Relaxed point defects in BaScCuS3 (Cmcm)

Each is one defect in a periodic cell, named by the atoms that it adds and removes. Nearby atoms may have rearranged, and its site needn't be the most stable one. Unless it was free, the lattice is the bulk crystal's, which may come from another functional.

Cu in place of one Sc atom (Ba10Cu11S30Sc9, charge -1, atomic moments summing to 0.9 μB), loosely relaxed in r2SCAN:
60
Lattice="0 0 9.806 -9.7337 -6.7237 0 9.7337 -6.7237 0" pbc="T T T"
Sc -5.803 -6.717 0.002
Sc -1.957 -6.725 -0.001
S -3.883 -8.425 0.534
S -0.017 -8.428 0.536
S 3.829 -8.417 0.539
S 2.092 -1.803 0.538
S -2.16 -1.799 0.569
Ba -0.044 -3.348 2.339
S 0.005 -12.718 2.378
Ba -1.948 -10.234 2.385
Ba 1.918 -10.191 2.445
Cu -7.782 -7.197 2.443
Cu 3.834 -7.151 2.449
Cu 7.785 -7.197 2.42
Cu -3.885 -7.19 2.452
Cu -0.018 -7.186 2.456
S -5.845 -5.908 2.465
S -1.955 -5.877 2.453
S 1.901 -5.857 2.455
S 5.822 -5.912 2.465
Ba 3.904 -3.469 2.48
Ba -3.938 -3.429 2.458
S -3.891 -8.436 4.371
S -0.021 -8.441 4.372
S 3.859 -8.422 4.366
S -1.955 -1.706 4.398
S 1.951 -1.717 4.39
Sc -5.835 -6.728 4.907
Sc -1.944 -6.724 4.901
Sc 1.907 -6.723 4.901
Sc 5.833 -6.725 4.903
Sc 9.722 -6.726 4.905
S -1.953 -11.744 5.404
S 1.948 -11.743 5.433
S -3.892 -5.017 5.435
S -0.022 -5.004 5.431
S 3.862 -5.027 5.432
Ba -3.945 -10.019 7.34
Ba 3.904 -9.978 7.323
S 1.902 -7.586 7.346
S 5.822 -7.536 7.334
Cu -0.012 -6.257 7.348
S -1.945 -7.575 7.351
S -5.837 -7.544 7.352
Cu -7.767 -6.254 7.368
Cu -3.873 -6.269 7.352
Cu 3.835 -6.295 7.353
Cu 7.773 -6.247 7.374
Ba 1.936 -3.253 7.357
Ba -1.957 -3.215 7.416
Ba -0.03 -10.101 7.468
S -0.002 -0.738 7.451
S -2.149 -11.647 9.237
S 2.102 -11.626 9.278
S -3.881 -5.025 9.268
S -0.02 -5.015 9.267
S 3.828 -5.023 9.261
Cu -8.891 -6.739 9.714
Sc 1.949 -6.722 9.805
Sc 5.87 -6.72 9.803

Sc in place of one S atom (Ba10Cu10S29Sc11, charge +1, atomic moments summing to 1.3 μB), loosely relaxed in r2SCAN:
60
Lattice="0 0 9.806 -9.7337 -6.7237 0 9.7337 -6.7237 0" pbc="T T T"
Sc -5.816 -6.804 0.042
Sc -1.987 -6.779 0.038
Sc 1.992 -6.775 0.038
Sc 5.824 -6.803 0.043
S -0.002 -8.639 0.629
S -3.902 -8.478 0.589
S 3.907 -8.476 0.591
S -1.982 -1.796 0.574
S 1.983 -1.79 0.577
Sc -0.012 -11.285 0.856
Cu -8.463 -7.008 2.343
Cu 8.454 -7 2.343
S -5.96 -5.912 2.44
S 5.96 -5.909 2.444
Cu -4.004 -7.171 2.486
Cu -0.001 -7.214 2.468
Cu 4.006 -7.17 2.49
S -1.964 -5.969 2.484
S 1.966 -5.972 2.484
Ba -3.886 -3.485 2.475
Ba 0.002 -3.509 2.498
Ba 3.892 -3.485 2.475
Ba -2.1 -10.043 2.835
Ba 2.109 -10.038 2.82
S -1.914 -1.616 4.244
S 1.92 -1.616 4.244
S -3.956 -8.367 4.465
S 0.002 -8.37 4.463
S 3.958 -8.37 4.469
Sc 0.003 -0.001 4.846
Sc -5.887 -6.707 4.894
Sc 5.888 -6.712 4.892
Sc -1.969 -6.676 4.971
Sc 1.972 -6.678 4.972
S -1.931 -11.739 5.465
S 1.935 -11.733 5.464
S -3.919 -4.996 5.464
S 0.003 -5.021 5.496
S 3.923 -4.997 5.462
Ba 0.005 -9.963 7.222
S 0.006 -0.94 7.175
Cu 7.835 -6.363 7.311
Cu -7.823 -6.349 7.32
Ba -3.914 -10.014 7.424
Ba 3.911 -10.011 7.43
S -5.866 -7.572 7.367
S -1.972 -7.568 7.392
S 1.972 -7.571 7.395
S 5.867 -7.572 7.364
Cu -3.935 -6.287 7.366
Cu 0 -6.328 7.412
Cu 3.933 -6.29 7.364
Ba -1.953 -3.346 7.383
Ba 1.961 -3.348 7.389
S -1.922 -11.828 9.235
S 1.917 -11.825 9.248
S -3.896 -5.074 9.318
S 0 -5.12 9.348
S 3.897 -5.077 9.316
Sc -0.001 -0.445 9.598

Sc in place of one S atom (Ba10Cu10S29Sc11, charge +3), relaxed in r2SCAN:
60
Lattice="0 0 9.806 -9.7337 -6.7237 0 9.7337 -6.7237 0" pbc="T T T"
Sc -5.779 -6.823 0.039
Sc -2.029 -6.723 0.025
Sc 2.031 -6.719 0.027
Sc 5.785 -6.824 0.051
S -3.904 -8.481 0.583
S 3.91 -8.475 0.595
S -1.961 -1.768 0.575
S 1.968 -1.77 0.57
Sc -0.009 -11.173 0.704
S -0.004 -8.706 0.691
Cu -8.439 -6.91 2.282
Cu 8.464 -6.906 2.284
S -5.978 -5.889 2.414
S 5.976 -5.886 2.423
Cu -4.048 -7.188 2.477
Cu 0 -7.209 2.472
Cu 4.052 -7.19 2.5
S -1.974 -5.999 2.484
S 1.976 -6.003 2.487
Ba -3.856 -3.502 2.48
Ba -0.003 -3.532 2.519
Ba 3.869 -3.501 2.482
Ba -2.133 -9.991 2.884
Ba 2.134 -9.99 2.866
S -1.891 -1.567 4.193
S 1.896 -1.569 4.191
S -3.988 -8.359 4.466
S 0.001 -8.366 4.459
S 3.985 -8.369 4.48
Sc -5.905 -6.688 4.878
Sc 5.902 -6.693 4.883
Sc 0.002 -0.008 4.853
Sc -1.988 -6.655 4.984
Sc 1.985 -6.659 4.987
S -1.913 -11.731 5.447
S 1.919 -11.722 5.449
S -3.929 -4.997 5.455
S 0.001 -5.034 5.494
S 3.928 -4.996 5.456
Ba -0.006 -9.914 7.132
S 0.006 -0.955 7.184
Cu -7.837 -6.351 7.277
Cu 7.845 -6.361 7.273
Ba -3.908 -9.987 7.403
Ba 3.916 -9.987 7.415
S -5.881 -7.555 7.364
S -1.979 -7.551 7.404
S 1.979 -7.556 7.409
S 5.884 -7.548 7.364
Cu -3.94 -6.276 7.364
Cu 0.001 -6.324 7.43
Cu 3.937 -6.276 7.364
Ba -1.967 -3.354 7.36
Ba 1.968 -3.357 7.366
S -1.847 -11.854 9.208
S 1.849 -11.855 9.221
S -3.915 -5.064 9.318
S 3.918 -5.067 9.32
S 0.001 -5.125 9.366
Sc 0.004 -0.521 9.582

Sc in place of one S atom (Ba10Cu10S29Sc11, charge +5), loosely relaxed in r2SCAN:
60
Lattice="0 0 9.806 -9.7337 -6.7237 0 9.7337 -6.7237 0" pbc="T T T"
Sc -5.747 -6.803 0.028
Sc 5.748 -6.806 0.027
Sc -0.004 -10.773 0.494
S -3.802 -8.423 0.55
S -1.977 -1.713 0.526
S 1.98 -1.711 0.528
S 3.81 -8.42 0.55
S 0 -12.459 2.265
Cu -7.805 -7.117 2.407
Cu 7.807 -7.117 2.402
S -1.969 -5.953 2.419
S 1.973 -5.957 2.418
S -5.835 -5.902 2.419
S 5.837 -5.901 2.42
Cu -3.948 -7.196 2.473
Cu 3.952 -7.194 2.477
Ba 0.007 -3.467 2.482
Ba -3.865 -3.446 2.476
Ba 3.86 -3.444 2.474
Cu 0.003 -6.915 2.647
Ba -2.219 -10.127 2.891
Ba 2.223 -10.121 2.88
S -0.001 -8.43 4.245
S -1.908 -1.644 4.32
S 1.911 -1.644 4.322
S -3.969 -8.358 4.463
S 3.969 -8.364 4.466
Sc -5.859 -6.702 4.903
Sc 5.86 -6.704 4.901
Sc 0.001 -0.026 4.872
Sc -2.009 -6.646 4.962
Sc 2.012 -6.644 4.96
S -1.95 -11.763 5.435
S 1.954 -11.759 5.431
S -3.902 -4.991 5.426
S 0.003 -5.04 5.412
S 3.907 -4.989 5.424
Ba 0.002 -9.909 6.866
Ba -3.909 -9.92 7.341
Ba 3.91 -9.923 7.338
Cu -7.82 -6.27 7.348
Cu 7.821 -6.279 7.347
Cu -3.897 -6.23 7.348
Cu 3.897 -6.23 7.347
Ba -1.942 -3.266 7.28
Ba 1.945 -3.264 7.279
S 0.003 -0.815 7.288
S -5.868 -7.485 7.382
S -1.943 -7.52 7.419
S 1.944 -7.523 7.418
S 5.867 -7.487 7.378
Cu 0.001 -6.25 7.362
S -1.848 -11.668 9.197
S 1.853 -11.658 9.204
S 0.001 -5.079 9.331
S -3.979 -4.937 9.259
S 3.982 -4.938 9.258
Sc -2.152 -6.48 9.744
Sc 2.154 -6.476 9.74
Sc 0.002 -0.342 9.72

Sc in place of one S atom (Ba10Cu10S29Sc11, charge +2, atomic moments summing to 0.6 μB), loosely relaxed in r2SCAN:
60
Lattice="0 0 9.806 -9.7337 -6.7237 0 9.7337 -6.7237 0" pbc="T T T"
Sc -5.783 -6.813 0.049
Sc -2 -6.746 0.031
Sc 2.003 -6.743 0.032
Sc 5.792 -6.814 0.052
S -0.003 -8.632 0.626
S -3.894 -8.48 0.602
S 3.9 -8.475 0.605
S -1.969 -1.788 0.564
S 1.972 -1.783 0.564
Sc -0.008 -11.138 0.757
Cu -8.463 -7.003 2.325
Cu 8.456 -6.999 2.326
S -5.961 -5.92 2.437
S 5.966 -5.92 2.442
Cu -4.008 -7.178 2.499
Cu 0 -7.222 2.471
Cu 4.016 -7.184 2.512
S -1.961 -5.978 2.485
S 1.966 -5.982 2.487
Ba -3.859 -3.5 2.483
Ba -0.003 -3.532 2.52
Ba 3.873 -3.5 2.483
Ba 2.092 -10.047 2.848
Ba -2.089 -10.051 2.863
S -1.904 -1.611 4.238
S 1.91 -1.609 4.234
S -3.961 -8.371 4.471
S 0 -8.371 4.461
S 3.962 -8.379 4.482
Sc -5.889 -6.708 4.895
Sc 5.889 -6.714 4.895
Sc 0.001 -0.025 4.863
Sc -1.972 -6.675 4.976
Sc 1.972 -6.678 4.977
S -1.92 -11.751 5.455
S 1.922 -11.743 5.456
S -3.928 -5.003 5.461
S 0.002 -5.027 5.495
S 3.93 -5.003 5.459
Ba -0.005 -9.939 7.154
S 0.005 -0.946 7.212
Cu 7.84 -6.353 7.307
Cu -7.831 -6.345 7.312
Ba -3.897 -10.005 7.42
Ba 3.904 -10.002 7.43
S -5.877 -7.568 7.374
S -1.974 -7.559 7.398
S 1.974 -7.563 7.401
S 5.88 -7.563 7.371
Cu -3.944 -6.286 7.366
Cu 0 -6.322 7.42
Cu 3.941 -6.287 7.365
Ba -1.955 -3.357 7.361
Ba 1.957 -3.36 7.371
S -1.881 -11.851 9.249
S 1.878 -11.854 9.257
S -3.905 -5.069 9.317
S 3.907 -5.072 9.317
S 0 -5.113 9.357
Sc 0 -0.49 9.612

Sc in place of one S atom (Ba10Cu10S29Sc11, charge +4, atomic moments summing to 0.4 μB), relaxed in r2SCAN:
60
Lattice="0 0 9.806 -9.7337 -6.7237 0 9.7337 -6.7237 0" pbc="T T T"
Sc -5.761 -6.783 0.023
Sc 5.762 -6.785 0.023
Sc -0.002 -10.761 0.48
S -1.967 -1.715 0.527
S 1.97 -1.714 0.529
S -3.863 -8.425 0.552
S 3.867 -8.423 0.552
S 0 -12.459 2.274
Cu -7.804 -7.114 2.404
Cu 7.807 -7.113 2.401
S -1.947 -5.989 2.431
S 1.95 -5.993 2.431
S -5.857 -5.865 2.419
S 5.859 -5.865 2.419
Cu -3.973 -7.17 2.469
Cu 3.977 -7.172 2.473
Cu 0.003 -7.095 2.535
Ba -3.855 -3.46 2.476
Ba 0.003 -3.495 2.486
Ba 3.857 -3.46 2.474
Ba -2.167 -10.052 2.849
Ba 2.171 -10.046 2.839
S -0.001 -8.381 4.35
S -1.909 -1.641 4.317
S 1.912 -1.642 4.317
S 3.972 -8.355 4.456
S -3.973 -8.349 4.452
Sc -5.863 -6.688 4.894
Sc 5.865 -6.689 4.894
Sc 0.002 -0.011 4.86
Sc -1.988 -6.643 4.964
Sc 1.989 -6.642 4.963
S -1.945 -11.744 5.421
S 1.947 -11.741 5.419
S -3.899 -4.982 5.432
S 0.002 -5.012 5.436
S 3.902 -4.982 5.43
Ba 0.003 -9.914 6.921
Ba -3.92 -9.927 7.345
Ba 3.921 -9.93 7.345
Cu -7.824 -6.265 7.33
Cu 7.828 -6.272 7.328
Ba -1.948 -3.266 7.307
Ba 1.951 -3.265 7.306
S 0.003 -0.818 7.283
S -5.869 -7.484 7.372
S -1.946 -7.527 7.412
S 1.947 -7.53 7.412
S 5.87 -7.483 7.369
Cu 0.001 -6.25 7.373
Cu -3.894 -6.233 7.351
Cu 3.894 -6.232 7.351
S -1.883 -11.671 9.194
S 1.887 -11.666 9.2
S 0.001 -5.081 9.335
S -3.944 -4.961 9.272
S 3.946 -4.963 9.273
Sc 0.002 -0.323 9.718
Sc -2.118 -6.55 9.765
Sc 2.12 -6.548 9.761

Sc in place of one Ba atom (Ba9Cu10S30Sc11, charge +1), loosely relaxed in r2SCAN:
60
Lattice="0 0 9.806 -9.7337 -6.7237 0 9.7337 -6.7237 0" pbc="T T T"
Sc 0 -0.094 0.045
S 0.002 -8.405 0.538
S -3.861 -8.407 0.569
S 3.862 -8.406 0.568
S -1.755 -1.98 0.653
S 1.756 -1.98 0.656
Sc 0.002 -3.755 1.424
Cu -3.814 -7.084 2.446
Cu 0 -7.106 2.437
Cu 3.818 -7.084 2.446
S -5.864 -5.95 2.446
S 5.864 -5.948 2.445
S -1.807 -5.667 2.378
S 1.807 -5.668 2.377
S 0 -12.65 2.463
Ba -1.924 -10.196 2.489
Ba 1.931 -10.198 2.489
Cu -7.854 -7.271 2.46
Cu 7.852 -7.271 2.458
Ba -3.87 -3.416 2.559
Ba 3.86 -3.415 2.56
S -3.83 -8.358 4.344
S -0.001 -8.373 4.339
S 3.83 -8.358 4.343
S -1.964 -1.699 4.426
S 1.964 -1.698 4.428
Sc -5.866 -6.732 4.916
Sc -1.914 -6.662 4.891
Sc 1.913 -6.664 4.89
Sc 5.866 -6.734 4.916
Sc -0.001 -0.063 4.911
S -3.906 -5.008 5.438
S 0.001 -4.996 5.432
S 3.909 -5.01 5.436
S -1.94 -11.754 5.462
S 1.941 -11.753 5.462
Ba -3.869 -10.017 7.343
Ba 3.87 -10.017 7.343
S -1.949 -7.55 7.348
S 1.949 -7.55 7.347
Cu 0.001 -6.34 7.258
Ba -1.959 -3.262 7.272
Ba 1.96 -3.263 7.271
Ba 0 -10.047 7.384
S -5.815 -7.578 7.394
S 5.815 -7.578 7.394
Cu -7.765 -6.312 7.372
Cu -3.895 -6.254 7.358
Cu 3.895 -6.254 7.356
Cu 7.764 -6.312 7.373
S 0 -0.852 7.387
S -0.002 -5.017 9.152
S -1.951 -11.827 9.32
S 1.951 -11.827 9.32
S -3.902 -5.013 9.283
S 3.902 -5.011 9.281
Sc -1.981 -6.763 9.803
Sc 1.983 -6.762 9.802
Sc -5.761 -6.668 9.799
Sc 5.762 -6.667 9.801

Sc in place of one Cu atom (Ba10Cu9S30Sc11, charge +2), relaxed in r2SCAN:
60
Lattice="0 0 9.806 -9.7337 -6.7237 0 9.7337 -6.7237 0" pbc="T T T"
S 0.002 -8.453 0.528
S -3.891 -8.436 0.51
S 3.897 -8.434 0.509
S -1.948 -1.713 0.517
S 1.952 -1.714 0.516
S 0.001 -12.655 2.45
Ba -1.97 -10.272 2.448
Ba 1.975 -10.273 2.45
Cu -3.923 -7.232 2.45
S 5.829 -5.926 2.449
S 2.066 -5.844 2.449
Ba 3.923 -3.387 2.447
Ba 0.002 -3.291 2.449
Cu -7.772 -7.196 2.45
Cu 3.926 -7.232 2.451
Cu 7.776 -7.197 2.451
Sc 0.002 -7.035 2.45
S -5.825 -5.926 2.45
S -2.063 -5.844 2.451
Ba -3.922 -3.388 2.451
S 0.004 -8.454 4.371
S -3.892 -8.435 4.391
S 3.895 -8.437 4.389
S -1.948 -1.715 4.383
S 1.951 -1.714 4.383
Sc 0.002 -13.444 4.909
Sc -5.879 -6.739 4.906
Sc 5.882 -6.739 4.906
Sc -2.092 -6.691 5.003
Sc 2.092 -6.693 5.003
S -1.941 -11.741 5.422
S 1.947 -11.74 5.423
S 0.003 -5.088 5.376
S -3.912 -5.006 5.436
S 3.916 -5.007 5.435
Ba 1.936 -3.254 7.349
Ba 0.002 -10.061 7.353
Ba -3.892 -10.009 7.352
Ba 3.896 -10.008 7.353
S -1.947 -7.568 7.352
S 1.95 -7.568 7.353
S -5.843 -7.545 7.354
S 5.845 -7.545 7.352
Cu -7.782 -6.253 7.354
Cu 0.001 -6.25 7.354
Cu 7.784 -6.253 7.354
Cu -3.891 -6.25 7.354
Cu 3.892 -6.249 7.354
Ba -1.932 -3.254 7.355
S 0.001 -0.811 7.353
S -1.944 -11.74 9.283
S 1.946 -11.74 9.284
S 0.001 -5.086 9.329
S -3.914 -5.006 9.27
S 3.915 -5.005 9.269
Sc -2.088 -6.691 9.703
Sc 2.095 -6.691 9.703
Sc 0.002 -13.443 9.797
Sc -5.878 -6.738 9.8
Sc 5.882 -6.738 9.8

One Cu vacancy (Ba20Cu19S60Sc20, charge -1), relaxed in r2SCAN:
119
Lattice="0 -13.4474 0 -9.7337 -6.7237 9.806 -9.7337 -6.7237 -9.806" pbc="T T T"
Sc -9.732 -6.729 -9.794
S -9.733 -15.162 -9.321
Cu -11.676 -20.621 -7.353
S -9.733 -19.325 -7.354
Ba -11.648 -16.812 -7.351
Ba -7.819 -16.812 -7.351
S -11.702 -12.64 -7.354
S -7.763 -12.64 -7.353
Ba -9.732 -10.241 -7.351
Cu -7.791 -7.178 -7.353
S -13.641 -15.154 -5.429
S -9.733 -15.163 -5.385
S -5.825 -15.156 -5.427
S -11.676 -8.436 -5.437
S -7.788 -8.436 -5.436
Sc -13.621 -20.173 -4.909
Sc -11.641 -13.47 -4.946
Sc -7.825 -13.469 -4.945
Sc -9.733 -6.729 -4.913
Sc -5.844 -6.723 -4.909
S -11.683 -18.473 -4.377
S -7.783 -18.472 -4.377
S -13.63 -11.743 -4.371
S -9.733 -11.741 -4.374
S -5.836 -11.744 -4.371
Ba -15.575 -23.451 -2.455
S -13.624 -21.007 -2.455
Cu -15.57 -19.724 -2.452
Cu -11.68 -19.719 -2.453
Ba -13.624 -16.728 -2.451
Ba -9.733 -16.706 -2.498
Ba -5.842 -16.728 -2.451
Cu -13.628 -12.999 -2.452
Cu -9.732 -13.002 -2.45
Cu -5.837 -13 -2.451
Ba -11.681 -10.011 -2.463
Ba -7.783 -10.011 -2.462
Ba -3.89 -10.005 -2.455
S -9.733 -7.559 -2.454
S -5.841 -7.558 -2.455
Cu -7.787 -6.274 -2.453
Cu -3.895 -6.274 -2.452
S -15.574 -14.282 -2.447
S -11.684 -14.272 -2.449
S -7.781 -14.273 -2.448
S -3.89 -14.283 -2.446
S -17.516 -25.198 -0.525
S -15.569 -18.469 -0.532
S -11.676 -18.463 -0.533
S -7.789 -18.463 -0.534
S -1.949 -11.751 -0.525
S -13.628 -11.742 -0.529
S -9.732 -11.74 -0.53
S -5.837 -11.743 -0.528
S -3.895 -5.02 -0.531
Sc -17.559 -20.194 0.044
Sc -13.631 -20.168 -0.002
Sc -9.733 -20.167 -0.005
Sc -15.578 -13.447 0.008
Sc -11.682 -13.447 -0.005
Sc -7.783 -13.449 -0.005
Sc -3.888 -13.449 0.008
Sc -5.834 -6.718 -0.003
Sc -1.907 -6.747 0.045
S -15.559 -21.878 0.527
S -17.522 -15.158 0.535
S -5.838 -15.15 0.536
S -13.628 -15.147 0.538
S -9.734 -15.149 0.533
S -11.675 -8.428 0.529
S -7.79 -8.428 0.528
S -3.908 -8.429 0.528
S -1.943 -1.71 0.536
Cu -15.569 -20.612 2.453
Cu -11.678 -20.623 2.453
S -13.613 -19.341 2.452
S -9.733 -19.338 2.452
Ba -15.579 -16.919 2.454
Ba -11.68 -16.885 2.455
Ba -7.788 -16.886 2.455
Cu -13.636 -13.877 2.453
Cu -9.736 -13.888 2.453
Cu -5.835 -13.886 2.453
S -15.589 -12.599 2.452
S -11.682 -12.607 2.452
S -7.786 -12.61 2.452
S -3.881 -12.601 2.453
Ba -13.634 -10.162 2.454
Ba -9.733 -10.162 2.455
Ba -5.833 -10.162 2.454
Cu -7.79 -7.179 2.453
Cu -3.9 -7.159 2.453
S -5.856 -5.892 2.452
Ba -3.887 -3.472 2.453
S -9.733 -15.151 4.372
S -5.838 -15.152 4.369
S -13.627 -15.149 4.367
S -11.675 -8.43 4.376
S -7.789 -8.43 4.377
Sc -13.631 -20.168 4.907
Sc -9.732 -20.167 4.91
Sc -11.682 -13.447 4.91
Sc -7.783 -13.449 4.91
Sc -5.834 -6.717 4.907
S -11.676 -18.461 5.437
S -7.79 -18.461 5.438
S -13.629 -11.739 5.433
S -9.733 -11.739 5.434
S -5.837 -11.741 5.432
Cu -11.679 -19.719 7.355
Ba -9.733 -16.706 7.401
S -11.685 -14.271 7.353
S -7.78 -14.273 7.353
Cu -9.731 -13.002 7.353
Ba -11.681 -10.012 7.363
Ba -7.783 -10.011 7.363
S -9.733 -7.559 7.359
Cu -7.787 -6.274 7.355
S -9.733 -11.743 9.278
